Relaxed structures from a DFT study of these cases:
- tetrakis(dimethylamido)hafnium adsorbed on a full inhibitor layer of butanal (bound by butanal → C4H7O* + ½ H2; 5.9 per nm²) on bare Mo(110)
- the reaction Hf(NMe2)4 → C8H23HfN4* + H* (by C-H scission; Hf(NMe2)4 = tetrakis(dimethylamido)hafnium) at a full inhibitor layer of butanal (bound by butanal → C4H7O* + ½ H2; 5.9 per nm²) on bare Mo(110)
- the reaction Hf(NMe2)4 → Hf(NMe2)3* + NMe2* (Hf(NMe2)4 = tetrakis(dimethylamido)hafnium) at a full inhibitor layer of butanal (bound by butanal → C4H7O* + ½ H2; 5.9 per nm²) on bare Mo(110)
- the reaction [C4H7O]* + Hf(NMe2)4 → NMe2* + [C4H7O]Hf(NMe2)3* (Hf(NMe2)4 = tetrakis(dimethylamido)hafnium) at a full inhibitor layer of butanal (bound by butanal → C4H7O* + ½ H2; 5.9 per nm²) on bare Mo(110)
- tetrakis(dimethylamido)hafnium adsorbed on a full inhibitor layer of butanal (bound by butanal → C4H7O* + ½ H2; 5.9 per nm²), less one molecule per cell, on bare Mo(110)
- the reaction Hf(NMe2)4 → C8H23HfN4* + H* (by C-H scission; Hf(NMe2)4 = tetrakis(dimethylamido)hafnium) at a full inhibitor layer of butanal (bound by butanal → C4H7O* + ½ H2; 5.9 per nm²), less one molecule per cell, on bare Mo(110)
- the reaction [C4H7O]* + Hf(NMe2)4 → NMe2* + [C4H7O]Hf(NMe2)3* (Hf(NMe2)4 = tetrakis(dimethylamido)hafnium) at a full inhibitor layer of butanal (bound by butanal → C4H7O* + ½ H2; 5.9 per nm²), less one molecule per cell, on bare Mo(110)
- the reaction Hf(NMe2)4 → Hf(NMe2)3* + NMe2* (Hf(NMe2)4 = tetrakis(dimethylamido)hafnium) at a full inhibitor layer of butanal (bound by butanal → C4H7O* + ½ H2; 5.9 per nm²), less one molecule per cell, on bare Mo(110)

They can include metastable forms and reference structures, such as a clean host or a free molecule. Learned potentials proposed many of the starting structures, and made any amorphous part.

A slab (C44H87HfMo88N4O9), relaxed in r2SCAN+rVV10 with the first 44 atoms held:
233
Lattice="12.9631 0 0 -6.1003 11.8623 0 0 0 32.5" pbc="T T F"
Mo 6.482 0 6
Mo 9.15 0.539 6
Mo 11.819 1.078 6
Mo 1.525 1.618 6
Mo 4.194 2.157 6
Mo 6.863 2.696 6
Mo 9.532 3.235 6
Mo -0.762 3.774 6
Mo 1.906 4.314 6
Mo 4.575 4.853 6
Mo 7.244 5.392 6
Mo -3.05 5.931 6
Mo -0.381 6.47 6
Mo 2.288 7.01 6
Mo 4.957 7.549 6
Mo 7.625 8.088 6
Mo -2.669 8.627 6
Mo 0 9.166 6
Mo 2.669 9.706 6
Mo 5.338 10.245 6
Mo -4.957 10.784 6
Mo -2.288 11.323 6
Mo 0 0 8.223
Mo 2.669 0.539 8.223
Mo 5.338 1.078 8.223
Mo 8.007 1.618 8.223
Mo 10.676 2.157 8.223
Mo 0.381 2.696 8.223
Mo 3.05 3.235 8.223
Mo 5.719 3.774 8.223
Mo 8.388 4.314 8.223
Mo -1.906 4.853 8.223
Mo 0.763 5.392 8.223
Mo 3.431 5.931 8.223
Mo 6.1 6.47 8.223
Mo 8.769 7.01 8.223
Mo -1.525 7.549 8.223
Mo 1.144 8.088 8.223
Mo 3.813 8.627 8.223
Mo 6.482 9.166 8.223
Mo -3.813 9.706 8.223
Mo -1.144 10.245 8.223
Mo 1.525 10.784 8.223
Mo 4.194 11.323 8.223
Mo 1.516 1.592 10.416
Mo 4.181 2.162 10.429
Mo 9.546 3.235 10.385
Mo 2.288 7.027 10.43
Mo 7.627 8.092 10.446
Mo 0.002 9.185 10.411
Mo 5.319 10.239 10.439
Mo -4.961 10.767 10.402
Mo -2.295 11.327 10.448
Mo 6.473 -0.001 10.469
Mo 9.13 0.522 10.491
Mo 11.817 1.069 10.451
Mo 6.862 2.687 10.508
Mo -0.754 3.771 10.472
Mo 1.898 4.298 10.45
Mo 4.599 4.854 10.496
Mo 7.252 5.396 10.494
Mo 9.91 5.919 10.474
Mo -0.378 6.459 10.499
Mo 4.965 7.544 10.487
Mo -2.665 8.612 10.474
Mo 2.674 9.72 10.46
Mo 2.668 0.524 12.541
Mo 10.637 2.188 12.534
Mo -0.047 0.094 12.57
Mo 7.962 1.739 12.613
Mo 2.97 3.136 12.552
Mo 3.413 5.892 12.576
Mo -1.448 7.614 12.589
Mo 1.159 8.009 12.639
Mo 6.512 9.141 12.596
Mo -3.812 9.705 12.626
Mo -1.168 10.181 12.625
Mo 5.254 1.05 12.726
Mo 0.393 2.686 12.709
Mo 5.569 3.797 12.708
Mo 8.466 4.272 12.659
Mo -1.972 4.762 12.711
Mo 0.816 5.41 12.677
Mo 6.303 6.547 12.73
Mo 8.752 7.02 12.709
Mo 3.792 8.589 12.665
Mo 1.538 10.708 12.667
Mo 4.242 11.366 12.746
O 7.097 0.457 14.021
O 3.848 4.297 14.061
O -2.398 6.457 14.122
O -0.204 4.317 14.234
O 3.812 7.163 14.227
O 10.499 0.95 14.298
O 6.222 5.112 14.279
O -3.999 8.543 14.324
O 3.019 10.555 14.289
C 11.696 0.289 14.523
C 2.587 7.769 14.515
H -0.46 10.459 14.525
C -0.088 1.172 14.556
C 7.538 4.791 14.613
C 1.401 6.924 14.612
C 7.764 9.154 14.6
C -1.08 11.424 14.636
C 5.922 0.675 14.74
H 6.813 2.854 14.734
C 7.788 3.357 14.697
C 6.592 8.313 14.743
H -0.495 2.164 14.8
H 1.713 5.871 14.759
H 6.911 7.271 14.9
H -4.514 11.822 15.093
H 2.686 8.544 15.271
H -5.108 10.002 15.278
H 5.538 11.377 15.287
C 3.865 4.275 15.432
H 7.946 5.46 15.371
C -2.729 6.319 15.438
H 4.646 9.041 15.411
C 1.043 0.818 15.5
H 1.754 1.65 15.47
H 3.934 2.228 15.511
C 0.215 4.152 15.531
H 0.088 8.365 15.511
H -2.838 10.507 15.467
H 6.039 1.292 15.629
H 1.287 3.97 15.62
C 2.997 10.863 15.604
H 8.811 1.759 15.691
H 9.71 3.238 15.685
H 9.863 5.326 15.665
H -0.418 6.709 15.694
C 0.453 7.352 15.714
C -2.102 11.267 15.743
C 8.697 2.84 15.798
C 5.6 8.73 15.827
H 3.452 0.34 15.861
H 3.851 5.264 15.874
H 1.007 10.376 16.016
H 3.937 11.221 16
C 3.901 3.132 16.112
H -2.256 8.233 16.121
H 5.094 6.701 16.337
H 5.999 9.612 16.346
C -2.624 7.248 16.385
C 1.952 10.722 16.42
H -1.643 4.318 16.465
C -0.581 4.157 16.6
C 5.36 7.625 16.848
C 0.65 0.537 16.948
H 6.871 11.519 17.04
C 1.094 7.294 17.097
H -0.98 9.931 17.06
C -1.478 10.905 17.091
C 8.138 3.15 17.188
H 1.891 8.033 17.208
H 7.134 2.727 17.3
H 1.529 6.305 17.268
H 0.108 1.385 17.367
H 8.051 4.227 17.362
H 6.254 7.427 17.446
H -0.735 11.644 17.392
H 4.547 7.888 17.53
H 1.537 0.359 17.564
C 3.921 2.989 17.598
H 8.194 8.236 17.749
C -2.99 6.994 17.81
H 9.899 0.431 17.928
H 3.045 2.401 17.908
H 4.782 2.367 17.88
H 9.483 6.018 17.895
H 0.357 7.479 17.885
H -2.243 10.865 17.87
C 2 11.069 17.875
H 8.769 2.727 17.974
H 0.86 3.496 18.038
C -0.105 4.014 18.013
H 7.433 0.06 18.061
H 3.1 4.923 18.136
H 4.862 4.87 18.124
H 4.082 10.586 18.277
C 3.964 4.298 18.371
H 0.079 5.011 18.435
H -2.08 6.934 18.426
C -3.889 8.093 18.379
H -3.354 9.044 18.413
C 3.378 11.412 18.422
H 11.582 2.318 18.532
H 1.57 10.249 18.465
C -1.128 3.313 18.906
H 10.909 3.893 18.943
H 3.96 4.118 19.447
H 2.57 6.922 19.42
H 8.743 7.857 19.392
H -0.482 9.273 19.387
H 3.318 11.614 19.493
H 3.215 8.551 19.641
H -0.756 3.208 19.927
H 4.258 7.15 19.925
H -0.033 11.621 19.949
C 3.232 7.529 20.053
C -0.32 9.027 20.449
H 0.055 8.001 20.502
H 5.419 11.188 20.511
H -1.308 9.052 20.936
H 5.294 9.463 20.894
C 0.133 11.309 20.992
N 0.609 9.945 21.075
C 5.203 10.466 21.315
H 6.956 0.143 21.428
H 2.074 5.545 21.449
N 2.814 7.523 21.441
H -0.822 11.441 21.525
H 9.919 0.916 21.628
N 3.889 10.669 21.881
H 3.758 5.709 21.968
C 2.772 6.196 22.001
Hf 2.311 9.379 22.06
H 5.993 10.585 22.073
C 9.838 0.145 22.412
H 8.862 0.268 22.895
H 2.448 6.236 23.042
H 10.603 0.37 23.172
H -0.266 9.088 23.782
N 1.808 9.274 24.027
C 0.477 9.139 24.579
H 3.808 9.493 24.635
C 2.812 9.367 25.068
H 0.384 8.229 25.19
H 0.219 9.99 25.228
H 2.832 8.464 25.696
H 2.626 10.222 25.737

A slab (C44H87HfMo88N4O9), relaxed in r2SCAN+rVV10 with the first 44 atoms held:
233
Lattice="12.9631 0 0 -6.1003 11.8623 0 0 0 32.5" pbc="T T F"
Mo 6.482 0 6
Mo 9.15 0.539 6
Mo 11.819 1.078 6
Mo 1.525 1.618 6
Mo 4.194 2.157 6
Mo 6.863 2.696 6
Mo 9.532 3.235 6
Mo -0.762 3.774 6
Mo 1.906 4.314 6
Mo 4.575 4.853 6
Mo 7.244 5.392 6
Mo -3.05 5.931 6
Mo -0.381 6.47 6
Mo 2.288 7.01 6
Mo 4.957 7.549 6
Mo 7.625 8.088 6
Mo -2.669 8.627 6
Mo 0 9.166 6
Mo 2.669 9.706 6
Mo 5.338 10.245 6
Mo -4.957 10.784 6
Mo -2.288 11.323 6
Mo 0 0 8.223
Mo 2.669 0.539 8.223
Mo 5.338 1.078 8.223
Mo 8.007 1.618 8.223
Mo 10.676 2.157 8.223
Mo 0.381 2.696 8.223
Mo 3.05 3.235 8.223
Mo 5.719 3.774 8.223
Mo 8.388 4.314 8.223
Mo -1.906 4.853 8.223
Mo 0.763 5.392 8.223
Mo 3.431 5.931 8.223
Mo 6.1 6.47 8.223
Mo 8.769 7.01 8.223
Mo -1.525 7.549 8.223
Mo 1.144 8.088 8.223
Mo 3.813 8.627 8.223
Mo 6.482 9.166 8.223
Mo -3.813 9.706 8.223
Mo -1.144 10.245 8.223
Mo 1.525 10.784 8.223
Mo 4.194 11.323 8.223
Mo 1.517 1.592 10.416
Mo 4.181 2.161 10.429
Mo 9.546 3.235 10.384
Mo 2.288 7.026 10.432
Mo 7.628 8.091 10.446
Mo 0.003 9.185 10.412
Mo 5.318 10.238 10.441
Mo -4.962 10.767 10.402
Mo -2.295 11.327 10.449
Mo 6.472 0 10.47
Mo 9.13 0.523 10.491
Mo 11.817 1.068 10.451
Mo 6.862 2.687 10.508
Mo -0.754 3.771 10.472
Mo 1.898 4.299 10.451
Mo 4.6 4.854 10.496
Mo 7.252 5.396 10.494
Mo 9.91 5.918 10.473
Mo -0.377 6.46 10.499
Mo 4.965 7.545 10.488
Mo -2.664 8.612 10.473
Mo 2.674 9.721 10.46
Mo 2.669 0.524 12.542
Mo 10.637 2.188 12.534
Mo -0.045 0.095 12.569
Mo 7.964 1.738 12.612
Mo 2.971 3.136 12.551
Mo 3.413 5.894 12.575
Mo -1.449 7.615 12.588
Mo 1.159 8.006 12.642
Mo 6.514 9.141 12.596
Mo -3.811 9.706 12.625
Mo -1.167 10.181 12.625
Mo 5.255 1.049 12.726
Mo 0.395 2.687 12.708
Mo 5.568 3.798 12.708
Mo 8.467 4.273 12.659
Mo -1.973 4.762 12.709
Mo 0.815 5.408 12.679
Mo 6.3 6.549 12.728
Mo 8.749 7.023 12.709
Mo 3.786 8.593 12.67
Mo 1.538 10.708 12.665
Mo 4.246 11.369 12.744
O 7.1 0.456 14.021
O 3.848 4.296 14.061
O -2.397 6.458 14.119
O -0.206 4.315 14.233
O 3.813 7.162 14.228
O 10.506 0.951 14.3
O 6.22 5.114 14.277
O -4.002 8.546 14.323
O 3.028 10.549 14.281
C 11.703 0.289 14.524
C 2.588 7.765 14.519
H -0.457 10.457 14.525
C -0.08 1.17 14.555
C 7.537 4.793 14.612
C 1.404 6.918 14.616
C 7.761 9.156 14.601
C -1.077 11.422 14.638
C 5.924 0.673 14.741
H 6.809 2.857 14.731
C 7.785 3.358 14.696
C 6.592 8.314 14.747
H -0.482 2.163 14.803
H 1.717 5.866 14.761
H 6.912 7.272 14.907
H -4.503 11.817 15.075
H 2.686 8.54 15.275
H -5.112 10.006 15.277
H 5.545 11.377 15.288
C 3.862 4.277 15.432
H 7.942 5.461 15.371
C -2.73 6.329 15.436
H 4.649 9.056 15.403
C 1.059 0.812 15.49
H 1.771 1.644 15.454
H 3.943 2.231 15.521
C 0.202 4.152 15.534
H 0.094 8.36 15.513
H -2.837 10.51 15.47
H 6.042 1.291 15.63
H 1.274 3.976 15.634
C 3.004 10.861 15.597
H 8.803 1.758 15.69
H 9.702 3.237 15.693
H 9.852 5.342 15.67
H -0.417 6.705 15.697
C 0.456 7.346 15.718
C -2.096 11.265 15.747
C 8.689 2.838 15.8
C 5.596 8.734 15.826
H 3.463 0.34 15.873
H 3.84 5.268 15.871
H 1.013 10.375 16.004
H 3.943 11.22 15.993
C 3.905 3.138 16.117
H -2.238 8.245 16.097
H 5.07 6.707 16.321
H -1.667 4.305 16.443
C -2.615 7.266 16.373
H 5.999 9.609 16.353
C 1.956 10.723 16.41
C -0.607 4.152 16.593
C 5.333 7.627 16.84
C 0.681 0.528 16.941
H 6.888 11.521 17.036
C 1.092 7.288 17.104
H -0.975 9.915 17.051
C -1.468 10.891 17.09
C 8.122 3.146 17.187
H 1.898 8.017 17.212
H 7.109 2.741 17.284
H 1.511 6.295 17.287
H 0.161 1.383 17.373
H 8.053 4.222 17.371
H -0.719 11.625 17.392
H 1.573 0.33 17.544
H 6.215 7.422 17.453
H 4.51 7.893 17.509
C 3.924 3.003 17.604
H 8.143 8.198 17.671
C -2.991 7.037 17.799
H 9.901 0.438 17.916
H 3.041 2.428 17.918
H 4.777 2.372 17.888
H 9.519 6.045 17.905
H 0.354 7.492 17.886
H -2.228 10.85 17.874
C 2.001 11.08 17.861
H 7.437 0.075 18.038
H 8.736 2.703 17.975
C -0.15 4.017 18.012
H 0.835 3.54 18.05
H 3.12 4.944 18.146
H 4.881 4.883 18.107
C -3.945 8.115 18.318
H -3.452 9.089 18.326
H 4.081 10.594 18.271
C 3.984 4.316 18.37
H -0.016 5.017 18.446
H -2.09 7.034 18.429
C 3.378 11.422 18.411
H 11.588 2.27 18.481
H 1.565 10.266 18.456
C -1.159 3.264 18.879
H 10.858 3.811 18.917
H 8.682 7.899 19.334
H 3.997 4.14 19.447
H 2.625 6.942 19.449
H -0.488 9.287 19.362
H 3.314 11.626 19.481
H 3.172 8.613 19.616
H -0.797 3.148 19.902
H 4.304 7.286 19.914
H -0.063 11.645 19.897
C 3.26 7.605 20.053
C -0.315 9.055 20.425
H 0.069 8.033 20.486
H 5.408 11.29 20.528
H -1.301 9.076 20.918
C 0.118 11.347 20.941
H 5.307 9.574 20.961
N 0.609 9.989 21.034
C 5.19 10.589 21.349
H 6.938 0.194 21.361
N 2.868 7.611 21.449
H 2.299 5.58 21.53
H -0.832 11.475 21.483
H 9.859 1.023 21.589
N 3.861 10.783 21.884
H 3.97 5.9 22.016
Hf 2.311 9.46 22.044
C 2.947 6.303 22.051
H 5.961 10.745 22.119
C 9.779 0.266 22.386
H 8.793 0.379 22.852
H 2.635 6.349 23.095
H 10.527 0.519 23.153
H -0.236 8.976 23.684
N 1.799 9.373 24.009
C 0.461 9.136 24.51
H 3.738 9.804 24.691
C 2.738 9.61 25.086
H 0.091 9.988 25.101
H 0.424 8.25 25.162
H 2.444 10.476 25.698
H 2.806 8.745 25.762

A slab (C44H87HfMo88N4O9), relaxed in r2SCAN+rVV10 with the first 44 atoms held:
233
Lattice="12.9631 0 0 -6.1003 11.8623 0 0 0 32.5" pbc="T T F"
Mo 6.482 0 6
Mo 9.15 0.539 6
Mo 11.819 1.078 6
Mo 1.525 1.618 6
Mo 4.194 2.157 6
Mo 6.863 2.696 6
Mo 9.532 3.235 6
Mo -0.762 3.774 6
Mo 1.906 4.314 6
Mo 4.575 4.853 6
Mo 7.244 5.392 6
Mo -3.05 5.931 6
Mo -0.381 6.47 6
Mo 2.288 7.01 6
Mo 4.957 7.549 6
Mo 7.625 8.088 6
Mo -2.669 8.627 6
Mo 0 9.166 6
Mo 2.669 9.706 6
Mo 5.338 10.245 6
Mo -4.957 10.784 6
Mo -2.288 11.323 6
Mo 0 0 8.223
Mo 2.669 0.539 8.223
Mo 5.338 1.078 8.223
Mo 8.007 1.618 8.223
Mo 10.676 2.157 8.223
Mo 0.381 2.696 8.223
Mo 3.05 3.235 8.223
Mo 5.719 3.774 8.223
Mo 8.388 4.314 8.223
Mo -1.906 4.853 8.223
Mo 0.763 5.392 8.223
Mo 3.431 5.931 8.223
Mo 6.1 6.47 8.223
Mo 8.769 7.01 8.223
Mo -1.525 7.549 8.223
Mo 1.144 8.088 8.223
Mo 3.813 8.627 8.223
Mo 6.482 9.166 8.223
Mo -3.813 9.706 8.223
Mo -1.144 10.245 8.223
Mo 1.525 10.784 8.223
Mo 4.194 11.323 8.223
Mo 1.511 1.595 10.414
Mo 4.182 2.188 10.407
Mo 9.553 3.226 10.386
Mo 2.283 7.016 10.439
Mo 7.632 8.084 10.442
Mo -0.002 9.2 10.438
Mo 5.32 10.235 10.435
Mo -4.958 10.758 10.411
Mo -2.312 11.338 10.429
Mo 6.459 0.004 10.47
Mo 9.125 0.518 10.506
Mo 11.819 1.054 10.461
Mo 6.886 2.703 10.486
Mo -0.749 3.764 10.469
Mo 1.892 4.298 10.464
Mo 4.604 4.858 10.487
Mo 7.253 5.4 10.485
Mo 9.917 5.91 10.474
Mo -0.377 6.461 10.499
Mo 4.958 7.551 10.479
Mo -2.654 8.616 10.504
Mo 2.671 9.725 10.46
Mo 2.693 0.549 12.53
Mo 10.663 2.183 12.519
Mo 2.97 3.134 12.55
Mo 12.908 0.054 12.578
Mo 5.319 1.1 12.572
Mo 7.918 1.75 12.639
Mo 8.459 4.24 12.629
Mo 3.422 5.879 12.596
Mo -1.444 7.579 12.59
Mo 1.162 8.023 12.61
Mo 3.834 8.575 12.619
Mo 6.514 9.122 12.597
Mo -3.783 9.694 12.648
Mo 0.409 2.662 12.732
Mo 5.58 3.811 12.669
Mo -1.95 4.759 12.672
Mo 0.811 5.383 12.703
Mo 6.305 6.532 12.727
Mo 8.773 7.027 12.732
Mo 1.581 10.719 12.709
Mo -1.125 10.232 12.76
Mo 4.228 11.355 12.781
H -2.884 10.904 13.726
O 6.879 0.447 14.021
O 3.909 4.206 14.101
O -2.474 6.405 14.1
O 3.769 7.229 14.214
O 10.522 0.994 14.288
O -0.139 4.257 14.318
O 6.294 5.063 14.26
O -3.978 8.503 14.334
O 2.968 10.631 14.415
C 11.675 0.269 14.545
C 2.531 7.813 14.494
C -0.492 11.858 14.49
C -0.04 1.066 14.569
C 7.609 4.768 14.603
C 1.388 6.92 14.601
C 7.772 9.129 14.553
C 7.923 3.353 14.732
H 1.787 5.884 14.668
C 6.617 8.253 14.709
H -0.387 2.093 14.759
H 7.005 2.763 14.861
H 6.982 7.222 14.861
C -0.537 10.463 14.912
H 5.106 0.746 15.121
H 2.612 8.618 15.218
H -5.111 9.979 15.228
H 0.457 10.087 15.169
H -4.365 11.835 15.211
H 8.05 5.467 15.317
H 5.422 11.405 15.34
C 3.956 3.945 15.439
C -2.446 6.144 15.446
H 8.288 0.258 15.613
C 1.03 0.713 15.603
H 9.855 3.64 15.596
C 0.388 4.089 15.565
H 1.459 4.279 15.624
C 2.732 11.181 15.627
H 9.313 1.998 15.677
H 3.914 2.878 15.669
H -1.876 5.25 15.669
H 0.028 8.197 15.658
H 1.623 1.621 15.761
C 8.971 3.025 15.779
H -0.331 6.508 15.791
C 0.488 7.217 15.781
H 5.413 9.662 15.787
H 4.808 8.03 15.851
C 5.721 8.62 15.877
H -1.92 9.113 15.868
H -2.419 10.778 15.902
C -1.542 10.128 16.004
H 4.101 5.922 16.085
H -3.547 7.74 16.287
C 4.04 4.881 16.386
C -2.978 6.836 16.455
H -1.312 3.412 16.626
C -0.256 3.671 16.661
C 3.056 10.643 16.808
C 0.461 0.23 16.936
H 3.601 9.707 16.868
H 6.956 11.067 16.88
C 1.215 7.137 17.123
H -0.381 0.852 17.242
C 8.451 3.26 17.194
H 2.003 7.89 17.207
C 6.437 8.389 17.205
H 8.204 4.311 17.348
H 1.672 6.153 17.252
H 6.727 7.341 17.299
H 7.353 8.981 17.281
H 7.542 2.677 17.373
C -0.937 10.271 17.401
H -0.059 9.629 17.513
H -0.615 11.296 17.592
H 1.216 0.269 17.724
H 1.524 3.761 17.803
C 4.064 4.555 17.843
H 8.15 0.318 17.86
H 9.19 2.97 17.948
H -2.29 5.409 17.875
C -2.658 6.438 17.863
H 0.516 7.293 17.948
C 0.478 3.484 17.955
H 4.045 3.469 17.969
H 6.2 4.793 18.144
H 5.799 8.644 18.059
C 2.697 11.327 18.088
H 5.47 1.567 18.241
H 0.485 2.425 18.228
H -1.817 7.057 18.212
H -1.662 9.985 18.173
H 10.562 0.7 18.298
H 3.156 4.938 18.328
H 5.254 6.24 18.497
C 5.264 5.152 18.574
H 8.291 6.006 18.581
H 2.102 10.651 18.719
H 2.999 1.613 18.897
C 9.162 6.604 18.857
H 8.845 7.648 18.909
H -3.779 10.796 18.873
C 3.916 11.812 18.874
H -0.076 5.336 18.963
C -0.097 4.261 19.141
H 4.608 10.99 19.08
C 5.694 1.519 19.318
H -1.134 3.973 19.331
H 6.619 0.952 19.439
H 5.249 4.893 19.635
H 7.847 9.728 19.634
H 5.871 2.549 19.655
C -4.133 10.185 19.691
H 9.727 0.397 19.829
H 1.022 8.629 19.819
C 3.359 1.596 19.937
H 9.477 6.293 19.858
H 0.477 4.051 20.047
N 4.623 0.893 20.059
H -0.699 8.329 20.089
H 3.43 2.638 20.28
H 2.575 1.106 20.533
C 0.226 8.651 20.575
N -3.341 9.992 20.749
N 0.073 9.975 21.142
H 2.126 10.493 21.072
Hf -1.598 11.112 21.208
H 0.482 7.907 21.345
H -4.122 8.14 21.383
C -3.867 9.121 21.794
C 1.289 10.437 21.783
H -4.767 9.553 22.246
H 1.149 11.436 22.209
H -3.124 8.983 22.582
H 1.597 9.768 22.602
H 3.652 1.823 22.801
N -1.809 11.713 23.14
C 3.867 1.145 23.629
H -1.119 9.854 23.848
H 2.96 1.068 24.248
C -1.486 10.812 24.229
H 4.644 1.615 24.251
H -2.36 10.609 24.866
H -0.7 11.229 24.877
